Relaxed structures from a DFT study of an adlayer of acac on Ru(10-11)

They can include metastable forms and reference structures, such as a clean host or a free molecule. Learned potentials proposed many of the starting structures, and made any amorphous part.

A slab (C35H49O14Ru96), relaxed in rev-vdW-DF2 with the first 48 atoms held:
194
Lattice="12.7002 0 0 -2.2867 12.4927 0 0 0 27.5" pbc="T T F"
Ru -0.196 1.928 6
Ru 6.154 1.928 6
Ru 1.54 4.01 6
Ru 7.89 4.01 6
Ru 3.275 6.092 6
Ru 9.625 6.092 6
Ru -1.339 8.174 6
Ru 5.011 8.174 6
Ru 0.396 10.256 6
Ru 6.746 10.256 6
Ru 2.132 12.338 6
Ru 8.482 12.338 6
Ru 2.401 1.528 6.343
Ru 8.751 1.528 6.343
Ru 4.136 3.61 6.343
Ru 10.486 3.61 6.343
Ru -0.478 5.692 6.343
Ru 5.872 5.692 6.343
Ru 1.257 7.774 6.343
Ru 7.607 7.774 6.343
Ru 2.993 9.856 6.343
Ru 9.343 9.856 6.343
Ru -1.622 11.938 6.343
Ru 4.728 11.938 6.343
Ru 4.419 1.61 8.058
Ru 10.769 1.61 8.058
Ru -0.196 3.692 8.058
Ru 6.154 3.692 8.058
Ru 1.54 5.774 8.058
Ru 7.89 5.774 8.058
Ru 3.275 7.856 8.058
Ru 9.625 7.856 8.058
Ru -1.339 9.939 8.058
Ru 5.011 9.939 8.058
Ru 0.396 12.021 8.058
Ru 6.746 12.021 8.058
Ru 0.665 1.21 8.401
Ru 7.015 1.21 8.401
Ru 2.401 3.292 8.401
Ru 8.751 3.292 8.401
Ru 4.136 5.374 8.401
Ru 10.486 5.374 8.401
Ru -0.478 7.456 8.401
Ru 5.872 7.456 8.401
Ru 1.257 9.539 8.401
Ru 7.607 9.539 8.401
Ru 2.993 11.621 8.401
Ru 9.343 11.621 8.401
Ru 10.765 3.385 10.101
Ru -0.213 5.474 10.147
Ru 6.145 5.48 10.119
Ru 7.889 7.535 10.145
Ru 3.295 9.639 10.124
Ru 9.615 9.611 10.142
Ru 5.014 11.709 10.123
Ru 2.66 1.314 10.192
Ru 9.029 1.311 10.163
Ru 4.397 3.395 10.172
Ru 1.487 7.525 10.168
Ru -1.349 11.713 10.188
Ru 4.12 7.162 10.45
Ru 5.277 0.902 10.469
Ru 11.619 0.904 10.508
Ru 0.661 2.992 10.535
Ru 6.988 2.965 10.484
Ru 8.738 5.048 10.465
Ru 2.397 5.062 10.518
Ru 10.46 7.149 10.49
Ru -0.521 9.226 10.489
Ru 5.907 9.215 10.465
Ru 1.242 11.334 10.471
Ru 7.595 11.311 10.488
Ru 1.525 9.286 12.05
Ru 10.783 5.098 12.113
Ru 4.417 5.162 12.142
Ru 6.173 7.204 12.096
Ru 7.93 9.257 12.12
Ru 9.642 11.303 12.127
Ru 7.33 0.916 12.175
Ru 0.936 0.976 12.222
Ru 9.008 3.041 12.187
Ru 2.714 3.093 12.214
Ru -0.216 7.173 12.175
Ru 3.311 11.33 12.155
Ru 11.596 2.674 12.443
Ru 7.047 4.765 12.387
Ru 4.205 8.895 12.443
Ru 5.902 10.927 12.426
Ru 9.916 0.531 12.452
Ru 3.681 0.584 12.486
Ru 5.313 2.611 12.471
Ru 0.672 4.737 12.497
Ru 8.764 6.739 12.458
Ru 2.374 6.814 12.528
Ru 10.515 8.824 12.541
Ru -0.47 10.951 12.519
H 12.374 0.396 13.6
H 2.056 2.384 13.795
O 1.092 11.561 13.827
O 6.636 3.481 13.9
O 5.607 6.343 13.913
C 7.874 2.799 14.022
O 3.449 7.799 14.003
O 9.042 9.816 13.96
C 2.144 10.625 13.967
O -1.095 7.7 14.149
C 1.515 9.258 14.124
O 5.661 9.458 14.152
C 7.539 1.328 14.288
O 4.439 1.514 14.287
C 0.378 0.796 14.461
O 11.677 2.66 14.526
O 8.594 6.672 14.53
C 2.21 8.027 14.484
O -1.173 11.083 14.512
O 9.726 0.504 14.558
C 2.688 3.036 14.558
O 0.987 4.642 14.559
H 0.519 9.317 14.565
H 6.568 1.275 14.803
H 8.847 4.56 14.789
H 3.613 11.908 14.984
C 8.609 0.772 15.084
C 3.778 2.316 15.08
C 8.702 3.512 15.072
C 3.028 10.995 15.145
C -1.208 12.229 15.076
C 12.342 1.781 15.171
H 9.691 3.052 15.193
C 1.832 3.966 15.228
C 5.456 6.543 15.181
H 11.22 5.361 15.286
C 8.886 9.724 15.266
H 3.697 10.157 15.334
C 5.699 9.074 15.387
H 4.406 4.742 15.47
C -1.144 7.461 15.452
H 8.918 11.866 15.496
C 8.542 7.211 15.678
C 1.995 7.319 15.788
C 5.52 7.765 15.849
H -1.225 9.561 15.779
H 6.101 4.652 15.917
H 2.744 6.526 15.87
H 1.001 6.876 15.885
H 8.16 3.484 16.04
C 5.213 5.298 15.966
C 11.405 6.19 15.975
C 8.643 8.579 15.992
H 6.409 10.972 15.964
H 2.389 11.127 16.042
C 9.046 10.965 16.093
H 0.617 12.152 16.086
H 5.451 2.528 16.372
C -1.01 8.658 16.351
C 5.907 10.128 16.433
C -0.429 12.36 16.356
C 4.372 2.325 16.462
C 8.458 0.733 16.584
H 2.15 8.025 16.625
H 10.039 10.953 16.56
C 12.087 1.727 16.656
C 1.828 4.202 16.72
H 8.515 5.29 16.7
H 0.017 8.724 16.742
H 1.793 0.86 16.81
H 11.02 1.917 16.822
H 4.945 10.476 16.838
H 7.49 0.296 16.867
H 4.275 1.314 16.889
C 8.331 6.343 16.902
H 5.463 7.687 16.937
H 8.326 10.97 16.92
H 8.453 1.77 16.956
H 0.935 4.777 16.986
H 2.702 4.785 17.043
H 4.954 5.503 17.014
H 9.275 0.196 17.078
H 12.341 0.76 17.098
H 10.523 3.958 17.095
H 8.573 8.768 17.065
H -0.727 11.591 17.086
H -0.065 2.512 17.189
H 3.933 3.045 17.154
H 11.05 8.571 17.237
H 1.844 3.258 17.281
H 7.298 6.458 17.262
H 6.505 9.754 17.274
C 11.466 5.92 17.398
H 8.992 6.68 17.712
C 10.918 4.59 17.897
O -0.776 6.7 18.254
H 11.706 4.054 18.445
H 10.121 4.799 18.625

A slab (C35H49O14Ru96), relaxed in rev-vdW-DF2 with the first 48 atoms held:
194
Lattice="12.7002 0 0 -2.2867 12.4927 0 0 0 27.5" pbc="T T F"
Ru -0.196 1.928 6
Ru 6.154 1.928 6
Ru 1.54 4.01 6
Ru 7.89 4.01 6
Ru 3.275 6.092 6
Ru 9.625 6.092 6
Ru -1.339 8.174 6
Ru 5.011 8.174 6
Ru 0.396 10.256 6
Ru 6.746 10.256 6
Ru 2.132 12.338 6
Ru 8.482 12.338 6
Ru 2.401 1.528 6.343
Ru 8.751 1.528 6.343
Ru 4.136 3.61 6.343
Ru 10.486 3.61 6.343
Ru -0.478 5.692 6.343
Ru 5.872 5.692 6.343
Ru 1.257 7.774 6.343
Ru 7.607 7.774 6.343
Ru 2.993 9.856 6.343
Ru 9.343 9.856 6.343
Ru -1.622 11.938 6.343
Ru 4.728 11.938 6.343
Ru 4.419 1.61 8.058
Ru 10.769 1.61 8.058
Ru -0.196 3.692 8.058
Ru 6.154 3.692 8.058
Ru 1.54 5.774 8.058
Ru 7.89 5.774 8.058
Ru 3.275 7.856 8.058
Ru 9.625 7.856 8.058
Ru -1.339 9.939 8.058
Ru 5.011 9.939 8.058
Ru 0.396 12.021 8.058
Ru 6.746 12.021 8.058
Ru 0.665 1.21 8.401
Ru 7.015 1.21 8.401
Ru 2.401 3.292 8.401
Ru 8.751 3.292 8.401
Ru 4.136 5.374 8.401
Ru 10.486 5.374 8.401
Ru -0.478 7.456 8.401
Ru 5.872 7.456 8.401
Ru 1.257 9.539 8.401
Ru 7.607 9.539 8.401
Ru 2.993 11.621 8.401
Ru 9.343 11.621 8.401
Ru 10.743 3.41 10.115
Ru -0.221 5.463 10.132
Ru 6.15 5.467 10.12
Ru 1.522 7.567 10.122
Ru 9.608 9.634 10.125
Ru 3.247 9.656 10.148
Ru 2.661 1.31 10.167
Ru 9.032 1.31 10.175
Ru 4.4 3.359 10.179
Ru 7.866 7.546 10.168
Ru -1.345 11.727 10.166
Ru 4.998 11.717 10.196
Ru 5.284 0.884 10.533
Ru 11.639 0.895 10.46
Ru 0.687 2.978 10.485
Ru 7.041 2.989 10.474
Ru 2.379 5.056 10.461
Ru 8.765 5.057 10.481
Ru 4.14 7.135 10.471
Ru 10.507 7.135 10.468
Ru -0.483 9.243 10.483
Ru 5.835 9.216 10.513
Ru 1.248 11.324 10.538
Ru 7.564 11.266 10.482
Ru 4.403 5.12 12.125
Ru -0.193 7.281 12.131
Ru 9.631 11.356 12.096
Ru 0.934 0.962 12.201
Ru 7.36 0.996 12.215
Ru 2.696 3.048 12.183
Ru 9.061 3.081 12.15
Ru 10.812 5.105 12.195
Ru 6.148 7.196 12.156
Ru 7.854 9.249 12.194
Ru 1.508 9.271 12.165
Ru 3.281 11.409 12.244
Ru 11.683 2.652 12.349
Ru 2.403 6.755 12.347
Ru 0.707 4.77 12.417
Ru 7.031 4.776 12.395
Ru 4.105 8.842 12.403
Ru 10.474 8.946 12.406
Ru 3.561 0.555 12.489
Ru 10.009 0.589 12.47
Ru 5.319 2.631 12.518
Ru 8.775 6.756 12.468
Ru -0.525 10.942 12.506
Ru 5.844 10.918 12.536
H 2.655 10.714 13.86
H 11.165 2.139 13.98
O 6.377 3.694 14.041
O 9.928 7.728 13.979
O 7.194 11.788 13.961
O 1.292 6.225 14.054
O 8.882 3.335 14.232
O 2.247 3.625 14.227
O 5.895 7.311 14.22
C 0.467 7.369 14.201
C 1.289 8.66 14.209
O 0.815 1.056 14.293
C 7.919 1.186 14.347
C 4.257 4.845 14.264
O 10.92 4.898 14.294
C 7.741 8.738 14.341
C 5.064 3.587 14.388
C 8.665 7.55 14.426
C 9.283 0.536 14.476
C 12.03 2.849 14.457
O 3.624 8.313 14.464
O 5.221 10.379 14.51
O 3.584 0.367 14.57
H 0.652 9.44 14.644
O -0.647 10.854 14.597
C 3.141 11.423 14.648
C 2.952 4.503 14.808
H 4.74 5.698 14.765
H 7.145 0.66 14.918
C 8.161 2.542 14.888
C 6.522 8.152 14.908
H 8.097 9.598 14.923
C 0.302 1.96 15.024
C 11.474 4.025 15.044
C 2.512 8.493 15.004
H 9.493 10.924 14.964
H 11.456 6.523 15.23
C 4.359 10.988 15.229
H 9.288 5.721 15.323
C 2.17 12.256 15.271
C -0.474 7.274 15.38
C 8.596 6.535 15.548
H -0.978 8.234 15.536
H 11.083 0.294 15.625
H 5.566 1.902 15.572
C 4.878 2.749 15.617
H 7.593 6.104 15.646
C 10.096 0.757 15.726
H 3.857 2.366 15.683
C -1.26 10.718 15.727
C 10.063 10.764 15.885
H 10.226 1.817 15.953
C 2.56 4.971 16.177
C 7.9 2.93 16.327
H 1.474 5.049 16.27
H 0.095 7.019 16.293
H 7.31 3.855 16.366
H 3.024 5.938 16.393
C 6.157 8.232 16.361
H 1.646 1.316 16.522
C 0.735 1.921 16.465
H 5.107 3.341 16.524
C 11.418 4.292 16.531
H 8.874 7.012 16.509
C 2.473 8.454 16.513
H 5.208 8.768 16.453
H 0.684 10.384 16.502
H 9.591 0.271 16.577
H 5.991 7.212 16.739
H 5.865 10.976 16.742
C 4.807 11.248 16.653
H 8.861 3.143 16.816
H 10.584 4.969 16.752
C 2.089 12.482 16.769
H 7.389 2.142 16.893
H 0.924 2.916 16.88
H 2.936 4.247 16.923
H -0.367 4.785 16.893
H 1.578 7.95 16.895
H 3.377 7.976 16.909
H 6.917 8.758 16.948
H 2.442 9.484 16.896
C -0.328 10.461 16.892
H 4.697 12.307 16.921
H 3.398 0.423 17.002
O 8.028 10.564 17.012
H 5.143 0.692 17.12
H -0.046 1.436 17.077
H 11.298 3.363 17.104
C 9.281 10.586 17.076
H 2.218 11.559 17.344
H -0.574 9.527 17.413
H 4.226 10.674 17.392
H -0.361 11.274 17.63
C 9.868 10.435 18.476
H 10.4 9.479 18.596
H 10.573 11.238 18.734
H 9.027 10.455 19.179

A slab (C35H49O14Ru96), relaxed in rev-vdW-DF2 with the first 48 atoms held:
194
Lattice="12.7002 0 0 -2.2867 12.4927 0 0 0 27.5" pbc="T T F"
Ru -0.196 1.928 6
Ru 6.154 1.928 6
Ru 1.54 4.01 6
Ru 7.89 4.01 6
Ru 3.275 6.092 6
Ru 9.625 6.092 6
Ru -1.339 8.174 6
Ru 5.011 8.174 6
Ru 0.396 10.256 6
Ru 6.746 10.256 6
Ru 2.132 12.338 6
Ru 8.482 12.338 6
Ru 2.401 1.528 6.343
Ru 8.751 1.528 6.343
Ru 4.136 3.61 6.343
Ru 10.486 3.61 6.343
Ru -0.478 5.692 6.343
Ru 5.872 5.692 6.343
Ru 1.257 7.774 6.343
Ru 7.607 7.774 6.343
Ru 2.993 9.856 6.343
Ru 9.343 9.856 6.343
Ru -1.622 11.938 6.343
Ru 4.728 11.938 6.343
Ru 4.419 1.61 8.058
Ru 10.769 1.61 8.058
Ru -0.196 3.692 8.058
Ru 6.154 3.692 8.058
Ru 1.54 5.774 8.058
Ru 7.89 5.774 8.058
Ru 3.275 7.856 8.058
Ru 9.625 7.856 8.058
Ru -1.339 9.939 8.058
Ru 5.011 9.939 8.058
Ru 0.396 12.021 8.058
Ru 6.746 12.021 8.058
Ru 0.665 1.21 8.401
Ru 7.015 1.21 8.401
Ru 2.401 3.292 8.401
Ru 8.751 3.292 8.401
Ru 4.136 5.374 8.401
Ru 10.486 5.374 8.401
Ru -0.478 7.456 8.401
Ru 5.872 7.456 8.401
Ru 1.257 9.539 8.401
Ru 7.607 9.539 8.401
Ru 2.993 11.621 8.401
Ru 9.343 11.621 8.401
Ru 10.734 3.419 10.116
Ru -0.22 5.456 10.122
Ru 6.135 5.472 10.134
Ru 1.531 7.546 10.133
Ru 9.616 9.632 10.128
Ru 3.246 9.66 10.131
Ru 2.667 1.311 10.152
Ru 9.033 1.313 10.179
Ru 4.392 3.381 10.161
Ru 7.861 7.546 10.178
Ru -1.34 11.721 10.158
Ru 5.008 11.711 10.203
Ru 5.299 0.889 10.517
Ru 11.649 0.896 10.456
Ru 0.687 2.966 10.467
Ru 7.021 2.981 10.51
Ru 2.381 5.045 10.474
Ru 8.744 5.061 10.51
Ru 4.135 7.126 10.508
Ru 10.506 7.126 10.464
Ru -0.487 9.232 10.472
Ru 5.836 9.216 10.52
Ru 1.245 11.333 10.511
Ru 7.566 11.273 10.477
Ru -0.19 7.229 12.12
Ru 1.535 9.273 12.111
Ru 9.663 11.352 12.091
Ru 0.945 0.94 12.194
Ru 7.393 0.984 12.247
Ru 2.674 3.049 12.177
Ru 9.06 3.075 12.162
Ru 4.38 5.125 12.171
Ru 10.811 5.105 12.202
Ru 6.152 7.213 12.177
Ru 7.867 9.255 12.187
Ru 3.284 11.409 12.211
Ru 11.703 2.658 12.342
Ru 10.046 0.6 12.446
Ru 5.316 2.624 12.44
Ru 0.673 4.744 12.41
Ru 7.02 4.746 12.425
Ru 4.11 8.899 12.411
Ru 10.495 8.938 12.404
Ru 3.564 0.558 12.453
Ru 2.414 6.809 12.46
Ru 8.791 6.772 12.476
Ru -0.488 10.912 12.505
Ru 5.843 10.917 12.572
H 2.673 10.868 13.923
O 7.323 11.736 13.874
H 11.151 2.134 13.977
O 9.956 7.72 13.968
C 1.523 8.097 14.031
H 1.104 9.175 14.007
H 5.753 1.917 14.078
O 8.861 3.323 14.234
O 1.139 5.797 14.155
C 0.465 7.063 14.191
O 5.868 7.459 14.241
O 0.762 0.963 14.287
O 2.429 3.388 14.261
C 5.378 4.183 14.285
O 10.921 4.856 14.32
C 4.154 5.026 14.306
C 7.802 8.783 14.335
C 8.052 1.114 14.397
O 6.554 4.782 14.409
C 8.7 7.578 14.444
O 3.546 0.492 14.527
C 9.414 0.454 14.473
C 12.025 2.798 14.476
O 3.709 8.797 14.516
O -0.262 10.71 14.563
O 5.29 10.698 14.623
C 3.111 11.565 14.718
C 5.304 2.771 14.763
H 4.382 5.99 14.772
C 8.303 2.459 14.944
C 3.05 4.274 14.905
C 2.705 8.111 14.868
C 6.556 8.265 14.912
H 8.197 9.642 14.9
H 7.312 0.596 15.02
C 0.257 1.857 15.036
H 9.923 10.777 15.035
H 4.309 2.445 15.052
C 11.501 3.993 15.058
H 11.394 6.579 15.346
C 4.337 11.159 15.32
C 2.156 12.451 15.264
H 9.313 5.781 15.411
C -0.458 7.255 15.368
H -0.855 8.275 15.354
H 11.198 0.08 15.599
H 6.001 2.655 15.599
C 8.639 6.62 15.609
C 10.221 0.554 15.738
H 7.633 6.211 15.743
C -0.81 10.556 15.726
C 10.519 10.598 15.937
H 10.365 1.588 16.065
H 0.097 7.112 16.313
C 2.727 7.536 16.253
C 8.088 2.839 16.395
C 2.872 4.304 16.403
H 2.023 6.711 16.36
C 6.211 8.42 16.363
H 5.198 8.822 16.445
H 1.199 10.243 16.37
C 0.616 1.725 16.493
H 7.527 3.782 16.451
C 11.544 4.3 16.536
H 8.951 7.146 16.533
H 3.738 7.217 16.527
H 7.421 12.488 16.539
H 1.455 1.025 16.567
C 4.407 0.405 16.712
H 1.849 4.596 16.673
H 3.043 3.29 16.796
H -0.195 4.766 16.807
H 10.756 5.019 16.788
H 6.203 7.419 16.824
C 0.201 10.28 16.823
C 4.652 11.288 16.798
H 3.441 0.894 16.889
H 5.196 1.143 16.923
H 9.067 3.027 16.86
H 3.581 4.989 16.88
H 6.93 9.062 16.884
H 7.588 2.048 16.97
H 0.876 2.68 16.956
H 2.422 8.334 16.955
H 5.688 10.975 16.965
H -0.233 1.299 17.054
H 11.425 3.396 17.146
O 8.512 10.415 17.118
C 9.765 10.393 17.141
H 4.545 12.322 17.149
H 0.003 9.32 17.318
H 3.977 10.667 17.409
H 2.242 12.073 17.421
H 0.187 11.06 17.597
H 10.953 9.186 18.521
C 10.408 10.143 18.501
H -1.579 10.932 18.783
H 9.602 10.104 19.243

A slab (C35H49O14Ru96), relaxed in rev-vdW-DF2 with the first 48 atoms held:
194
Lattice="12.7002 0 0 -2.2867 12.4927 0 0 0 27.5" pbc="T T F"
Ru -0.196 1.928 6
Ru 6.154 1.928 6
Ru 1.54 4.01 6
Ru 7.89 4.01 6
Ru 3.275 6.092 6
Ru 9.625 6.092 6
Ru -1.339 8.174 6
Ru 5.011 8.174 6
Ru 0.396 10.256 6
Ru 6.746 10.256 6
Ru 2.132 12.338 6
Ru 8.482 12.338 6
Ru 2.401 1.528 6.343
Ru 8.751 1.528 6.343
Ru 4.136 3.61 6.343
Ru 10.486 3.61 6.343
Ru -0.478 5.692 6.343
Ru 5.872 5.692 6.343
Ru 1.257 7.774 6.343
Ru 7.607 7.774 6.343
Ru 2.993 9.856 6.343
Ru 9.343 9.856 6.343
Ru -1.622 11.938 6.343
Ru 4.728 11.938 6.343
Ru 4.419 1.61 8.058
Ru 10.769 1.61 8.058
Ru -0.196 3.692 8.058
Ru 6.154 3.692 8.058
Ru 1.54 5.774 8.058
Ru 7.89 5.774 8.058
Ru 3.275 7.856 8.058
Ru 9.625 7.856 8.058
Ru -1.339 9.939 8.058
Ru 5.011 9.939 8.058
Ru 0.396 12.021 8.058
Ru 6.746 12.021 8.058
Ru 0.665 1.21 8.401
Ru 7.015 1.21 8.401
Ru 2.401 3.292 8.401
Ru 8.751 3.292 8.401
Ru 4.136 5.374 8.401
Ru 10.486 5.374 8.401
Ru -0.478 7.456 8.401
Ru 5.872 7.456 8.401
Ru 1.257 9.539 8.401
Ru 7.607 9.539 8.401
Ru 2.993 11.621 8.401
Ru 9.343 11.621 8.401
Ru 10.734 3.42 10.118
Ru -0.221 5.464 10.132
Ru 6.145 5.463 10.127
Ru 1.524 7.564 10.121
Ru 9.611 9.635 10.123
Ru 3.25 9.652 10.143
Ru 2.663 1.314 10.159
Ru 9.031 1.314 10.183
Ru 4.393 3.372 10.158
Ru 7.87 7.545 10.173
Ru -1.342 11.727 10.161
Ru 5.002 11.711 10.202
Ru 5.295 0.881 10.525
Ru 11.644 0.901 10.456
Ru 0.689 2.981 10.484
Ru 7.02 2.976 10.511
Ru 2.386 5.057 10.471
Ru 8.748 5.06 10.512
Ru 4.147 7.122 10.478
Ru 10.509 7.131 10.468
Ru -0.479 9.24 10.48
Ru 5.839 9.216 10.514
Ru 1.249 11.319 10.527
Ru 7.565 11.272 10.483
Ru 6.162 7.206 12.147
Ru -0.189 7.275 12.137
Ru 9.644 11.358 12.09
Ru 0.938 0.961 12.195
Ru 7.378 0.982 12.244
Ru 2.683 3.054 12.186
Ru 9.057 3.073 12.169
Ru 4.401 5.118 12.165
Ru 10.815 5.108 12.206
Ru 1.513 9.265 12.161
Ru 7.862 9.256 12.187
Ru 3.282 11.395 12.235
Ru 11.688 2.659 12.349
Ru 2.408 6.761 12.344
Ru 5.306 2.62 12.436
Ru 7.023 4.742 12.425
Ru 0.702 4.775 12.422
Ru 4.1 8.852 12.4
Ru 10.485 8.953 12.401
Ru 3.564 0.556 12.461
Ru 10.029 0.591 12.461
Ru 8.799 6.777 12.478
Ru -0.513 10.938 12.5
Ru 5.84 10.91 12.555
H 2.65 10.816 13.923
O 7.263 11.747 13.923
H 11.178 2.136 13.969
O 9.958 7.75 13.981
O 1.322 6.171 14.075
H 5.68 1.992 14.164
O 8.832 3.321 14.249
C 0.486 7.319 14.208
O 5.895 7.405 14.19
C 1.303 8.612 14.198
O 0.813 1.043 14.286
O 2.36 3.558 14.271
C 5.321 4.246 14.277
O 10.896 4.875 14.307
C 4.141 5.132 14.309
C 7.778 8.777 14.335
C 7.993 1.127 14.395
O 6.526 4.788 14.401
C 8.702 7.593 14.448
O 3.583 0.469 14.546
C 9.365 0.485 14.473
C 12.044 2.847 14.459
O 3.656 8.438 14.465
H 0.664 9.397 14.625
O 5.229 10.507 14.575
O -0.544 10.885 14.574
H 4.391 6.11 14.729
C 3.123 11.504 14.717
C 5.193 2.845 14.79
C 8.23 2.471 14.943
C 2.967 4.489 14.875
C 6.545 8.207 14.895
H 8.128 9.643 14.912
H 7.257 0.589 15.004
C 0.301 1.941 15.024
H 4.176 2.538 15.024
C 2.528 8.494 14.998
H 9.628 10.805 14.993
C 11.471 4.011 15.054
H 11.446 6.52 15.235
C 4.348 11.071 15.298
C 2.203 12.429 15.269
H 9.327 5.795 15.396
C -0.45 7.231 15.394
H 11.175 0.197 15.589
C 8.647 6.625 15.605
H -0.908 8.208 15.591
C 10.19 0.658 15.72
H 5.824 2.773 15.683
H 7.646 6.206 15.738
C -1.112 10.751 15.728
C 10.214 10.689 15.91
H 10.325 1.708 15.988
C 2.625 4.768 16.309
H 0.119 6.92 16.29
C 6.173 8.278 16.347
C 7.982 2.853 16.387
H 7.471 3.825 16.431
H 5.224 8.811 16.437
H 0.883 10.701 16.446
H 1.629 1.27 16.525
C 0.705 1.856 16.473
C 11.415 4.272 16.541
H 1.54 4.788 16.455
H 8.959 7.143 16.535
C 2.486 8.389 16.502
H 9.697 0.135 16.557
H 3.059 5.718 16.637
C 4.516 0.411 16.709
H 6.005 7.253 16.713
C 4.759 11.264 16.746
H 10.57 4.933 16.767
H 3.591 0.967 16.904
H 5.359 1.094 16.887
H 7.42 2.087 16.938
H 0.855 2.833 16.939
H 8.951 2.978 16.891
H 3.049 3.963 16.939
H -0.378 4.786 16.898
H 1.61 7.832 16.853
H 3.407 7.931 16.88
H 6.935 8.791 16.942
H 2.406 9.4 16.928
C -0.122 10.657 16.87
H 5.797 10.934 16.863
H -0.075 1.321 17.043
H 4.702 12.319 17.045
H 11.316 3.341 17.114
O 8.203 10.477 17.079
C 9.457 10.483 17.112
H -0.228 9.716 17.428
H 4.115 10.703 17.442
H 2.317 12.084 17.431
H -0.243 11.485 17.583
H 10.7 9.333 18.496
C 10.089 10.248 18.48
H -1.965 11.08 18.795
H 9.271 10.14 19.202
